Relaxed structures: F-43m NiMnSb(111) on P63/mmc BN(0001)

1 cell of NiMnSb(111) on 3 of BN(0001), with [10-1] along [1-100]; the film is strained by +4.5% and +4.5% in the plane and −4.9% along its normal. The learned potential PET-MAD placed the film on the substrate, for up to three pairs of terminations. DFT then relaxed up to 6 Å on each side of the interface, with the rest of the substrate held and the rest of the film rigid, and the same atoms of each slab alone.

The strained slab of F-43m NiMnSb(111) alone (4 Mn, 4 Ni and 4 Sb atoms), relaxed in r2SCAN+rVV10:
12
Lattice="0 4.3341 0 -3.7534 -2.1671 0 0 0 25.6" pbc="T T F"
Mn -2.557 -1.354 7.349
Ni -0.053 2.982 7.975
Sb -1.304 0.815 8.581
Mn -0.062 2.967 10.458
Ni -1.308 0.809 11.138
Sb -2.559 -1.357 11.995
Mn -1.308 0.81 13.605
Ni -2.559 -1.357 14.41
Sb -0.057 2.977 15.215
Mn -2.559 -1.357 16.825
Ni -0.057 2.977 17.63
Sb -1.308 0.81 18.435
